Relaxed structures from a DFT study of interstitial Cl in amorphous In-Ga-Zn oxide (In:Ga:Zn = 5:1:3)

They can include metastable forms and reference structures, such as a clean host or a free molecule. Learned potentials proposed many of the starting structures, and made any amorphous part.

A periodic cell (ClGa8In40O96Zn24, charge -1), relaxed in r2SCAN:
169
Lattice="12.9606 0 0 0 12.9606 0 0 0 12.9606" pbc="T T T"
O 1.88 9.039 0.009
O 12.79 11.47 0.032
O 10.519 2.195 0.106
In 2.228 6.975 0.408
Zn 8.018 11.77 0.428
In 11.583 0.336 0.538
In 6.583 3.995 0.486
O 2.061 4.803 0.467
O 4.519 10.393 0.627
Zn 11.253 3.886 0.763
O 6.682 7.66 0.828
O 0.509 1.099 0.921
Ga 3.662 3.525 0.923
O 4.765 5.058 0.857
O 8.814 9.948 1.004
O 10.57 5.761 1.095
O 6.479 12.737 1.248
O 5.336 2.453 1.349
Zn 1.171 11.866 1.317
O 9.881 12.323 1.32
O 11.638 9.037 1.607
Zn 3.022 9.566 1.723
O 2.815 12.747 1.824
O 0.719 6.809 1.881
Zn 11.729 7.052 2.047
O 3.522 7.554 2.041
Ga 10.392 10.52 1.993
O 12.423 3.709 2.247
O 7.306 4.904 2.274
In 5.417 6.423 2.285
Zn 5.417 11.322 2.266
Zn 1.748 1.402 2.402
In 1.146 4.766 2.354
O 2.743 3.142 2.534
Zn 9.218 5.497 2.485
In 7.8 8.79 2.491
Zn 9.435 0.679 2.668
O 1.488 10.418 2.699
In 6.035 1.198 2.861
O 11.915 11.31 2.858
O 11.236 1.333 3.068
O 8.017 1.785 3.299
O 4.036 10.226 3.334
O 6.808 10.473 3.439
O 8.826 7.12 3.455
O 9.495 9.858 3.503
In 12.792 9.449 3.577
Ga 11.572 3.013 3.703
Zn 7.394 3.643 3.746
O 6.198 7.753 3.659
In 2.806 11.916 3.811
O 4.963 12.745 3.828
O 10.084 4.143 3.859
In 2.634 7.217 3.903
O 1.117 0.489 4.034
O 11.702 7.496 3.973
O 4.416 5.675 4.108
O 1.672 5.393 4.219
In 3.915 3.672 4.327
O 5.742 2.689 4.429
In 11.768 12.662 4.356
O 9.629 12.634 4.464
In 5.308 9.386 4.708
O 1.128 8.27 4.891
In 10.015 8.335 4.9
In 8.335 11.032 4.891
Zn 8.543 1.084 5.211
O 12.664 2.951 5.196
In 7.444 6.811 5.17
O 7.516 4.726 5.38
O 11.529 9.847 5.377
O 2.385 2.917 5.468
O 3.796 8.091 5.495
O 7.917 8.879 5.469
Ga 0.878 1.508 5.574
Zn 12.626 7.145 5.698
In 9.647 4.568 5.818
O 3.19 12.218 5.816
In 5.236 12.588 5.939
In 1.085 4.519 6.01
O 7.34 12.693 5.953
O 12.448 0.245 6.198
O 8.656 2.564 6.339
In 4.408 6.169 6.331
O 9.456 6.699 6.273
O 12.206 5.441 6.457
O 5.555 10.485 6.489
O 4.598 4.103 6.614
In 6.483 3.114 6.682
O 1.165 10.516 6.704
In 2.1 8.579 6.828
O 2.346 6.242 6.87
O 6.204 6.986 6.854
Ga 12.404 9.982 6.971
O 8.861 10.694 7.002
O 5.156 1.39 7.14
O 1.763 1.339 7.226
Zn 3.475 2.47 7.166
Zn 7.251 9.515 7.163
O 12.887 8.229 7.482
In 1.942 12.206 7.528
Zn 11.638 0.001 7.949
O 9.962 4.418 7.853
Zn 8.083 12.331 7.887
O 1.136 4.091 8.223
O 11.514 10.959 8.234
In 9.294 2.463 8.42
In 12.01 4.575 8.393
In 9.564 6.546 8.422
O 9.765 0.453 8.457
O 3.212 8.996 8.501
Ga 9.846 10.199 8.508
In 4.809 10.366 8.646
O 7.173 2.878 8.696
O 10.309 8.461 8.807
O 3.573 12.044 8.768
O 11.871 2.55 8.936
In 2.355 5.723 8.913
O 6.527 9.157 8.865
O 6.355 12.16 8.869
In 6.271 7.132 8.972
O 0.441 12.896 9.025
In 1.101 2.025 9.098
In 4.882 0.659 9.208
O 4.413 6.22 9.156
O 3.39 2.188 9.251
O 7.862 5.859 9.342
In 12.363 8.066 9.643
O 8.803 11.181 9.614
O 11.27 6.091 9.657
O 1.312 7.203 9.848
In 7.447 4.006 10.448
Zn 9.855 12.593 10.431
O 9.419 2.893 10.508
In 2.458 8.824 10.532
O 0.558 9.832 10.51
Zn 7.097 11.697 10.627
Zn 3.86 3.202 10.803
O 2.732 4.856 10.792
O 4.207 10.02 10.828
In 0.239 11.893 10.847
In 11.501 2.511 11.042
Ga 4.462 5.93 11.039
O 0.744 2.473 11.113
O 5.435 4.354 11.18
O 6.123 7.19 11.175
O 5.223 0.077 11.285
O 11.512 0.33 11.253
Cl 10.719 10.278 11.426
O 2.072 12.557 11.633
Zn 1.091 4.314 11.778
O 9.13 7.531 11.826
O 12.271 7.618 11.789
O 8.396 12.847 11.754
O 12.022 4.448 11.945
In 10.79 6.221 11.887
O 3.657 7.386 11.883
O 7.03 10.263 11.939
Zn 8.846 1.732 12.111
O 7.095 2.459 12.145
Zn 8.743 9.392 12.055
In 3.841 11.699 12.078
O 8.021 5.036 12.3
Ga 7.547 6.784 12.303
In 5.41 8.932 12.269
Zn 1.761 1.339 12.412
O 3.377 2.381 12.491
Zn 5.83 1.103 12.789
In 12.779 9.345 12.793

A periodic cell (ClGa8In40O96Zn24, charge -1), relaxed in HSE06:
169
Lattice="12.9606 0 0 0 12.9606 0 0 0 12.9606" pbc="T T T"
O 1.864 9.023 0.015
O 12.786 11.46 0.014
O 10.54 2.185 0.078
In 2.242 6.982 0.426
Zn 8.042 11.776 0.428
In 11.573 0.311 0.457
In 6.571 3.991 0.486
O 2.063 4.825 0.473
O 4.513 10.393 0.607
Zn 11.283 3.876 0.762
O 6.68 7.663 0.838
O 0.479 1.061 0.925
Ga 3.658 3.525 0.931
O 4.77 5.048 0.889
O 8.82 9.96 1.029
O 10.579 5.754 1.094
O 5.331 2.442 1.33
O 9.913 12.332 1.331
O 6.494 12.734 1.25
Zn 1.125 11.865 1.357
O 11.651 9.059 1.606
Zn 3.017 9.576 1.723
O 2.785 12.751 1.846
O 0.72 6.801 1.871
Zn 11.736 7.065 2.042
Ga 10.404 10.525 2.015
O 3.516 7.553 2.064
O 12.435 3.715 2.264
O 7.31 4.891 2.262
In 5.413 6.429 2.291
Zn 5.425 11.323 2.266
Zn 1.722 1.408 2.406
In 1.149 4.779 2.354
O 2.735 3.151 2.535
Zn 9.218 5.497 2.487
In 7.803 8.79 2.503
Zn 9.45 0.699 2.677
O 1.482 10.417 2.722
In 6.023 1.201 2.845
O 11.912 11.305 2.912
O 11.212 1.382 3.139
O 7.995 1.78 3.296
O 4.038 10.245 3.327
O 6.812 10.455 3.446
O 8.814 7.124 3.453
O 9.5 9.852 3.514
In 12.79 9.451 3.598
Ga 11.585 3.056 3.736
Zn 7.346 3.643 3.741
O 6.194 7.749 3.664
In 2.807 11.927 3.806
O 4.98 12.748 3.823
O 10.097 4.174 3.888
In 2.636 7.211 3.917
O 1.11 0.511 4.049
O 11.703 7.503 3.968
O 4.417 5.666 4.114
O 1.681 5.394 4.214
In 3.901 3.675 4.323
O 5.708 2.685 4.407
In 11.756 12.704 4.355
O 9.618 12.63 4.463
In 5.294 9.387 4.691
O 1.139 8.272 4.894
In 10.011 8.315 4.891
In 8.342 11.023 4.891
Zn 8.502 1.075 5.196
O 12.685 2.984 5.216
In 7.438 6.82 5.173
O 7.485 4.736 5.369
O 11.535 9.778 5.406
O 2.398 2.937 5.489
O 3.798 8.089 5.488
O 7.932 8.866 5.469
Ga 0.873 1.529 5.581
Zn 12.628 7.169 5.704
In 9.577 4.555 5.819
O 3.194 12.232 5.799
In 5.235 12.585 5.926
In 1.113 4.54 6.02
O 7.331 12.667 5.951
O 12.434 0.27 6.191
O 8.6 2.559 6.34
In 4.418 6.162 6.317
O 9.45 6.681 6.274
O 12.268 5.473 6.488
O 5.535 10.478 6.469
O 4.613 4.104 6.625
In 6.466 3.111 6.699
O 1.174 10.524 6.704
In 2.109 8.587 6.823
O 2.378 6.242 6.877
O 6.201 6.972 6.855
Ga 12.421 9.979 6.98
O 8.852 10.681 6.997
O 5.166 1.374 7.147
Zn 7.231 9.52 7.145
O 1.76 1.342 7.226
Zn 3.484 2.468 7.177
O 12.923 8.244 7.507
In 1.948 12.216 7.508
O 9.982 4.399 7.824
Zn 11.642 0.006 7.943
Zn 8.08 12.319 7.884
O 1.154 4.099 8.232
O 11.51 10.965 8.216
O 9.76 0.478 8.448
In 9.271 2.476 8.416
In 12.024 4.574 8.375
In 9.58 6.536 8.413
O 3.199 8.994 8.499
Ga 9.856 10.187 8.488
In 4.795 10.347 8.632
O 7.18 2.923 8.699
O 3.572 12.022 8.74
O 10.322 8.452 8.789
O 6.499 9.143 8.843
O 11.899 2.569 8.942
In 2.361 5.734 8.914
O 6.348 12.146 8.884
In 6.273 7.124 8.971
O 0.457 12.894 9.02
In 1.105 2.027 9.097
In 4.864 0.624 9.209
O 4.415 6.235 9.168
O 3.399 2.164 9.259
O 7.876 5.876 9.336
O 11.275 6.08 9.642
In 12.371 8.052 9.64
O 8.819 11.18 9.586
O 1.317 7.197 9.861
Zn 9.857 12.596 10.408
O 9.426 2.902 10.492
In 7.44 4.024 10.453
In 2.455 8.814 10.529
O 0.565 9.827 10.51
Zn 7.13 11.649 10.612
Zn 3.852 3.201 10.808
O 2.738 4.862 10.781
O 4.196 10.007 10.822
In 0.26 11.881 10.83
In 11.507 2.522 11.026
Ga 4.457 5.933 11.038
O 0.741 2.464 11.11
O 11.527 0.327 11.217
O 5.43 4.359 11.181
O 6.125 7.199 11.177
O 5.185 0.087 11.288
Cl 10.715 10.279 11.41
O 2.072 12.539 11.637
O 8.409 12.844 11.747
Zn 1.113 4.297 11.783
O 12.244 7.638 11.77
O 12.021 4.449 11.94
In 10.803 6.22 11.893
O 3.661 7.384 11.895
O 9.135 7.505 11.863
O 7.045 10.236 11.937
Zn 8.851 1.742 12.084
O 7.104 2.468 12.148
Zn 8.767 9.37 12.096
In 3.838 11.684 12.056
O 7.985 5.035 12.297
Ga 7.536 6.784 12.312
In 5.412 8.936 12.257
Zn 1.746 1.318 12.418
O 3.33 2.409 12.499
Zn 5.868 1.084 12.776
In 12.777 9.345 12.783
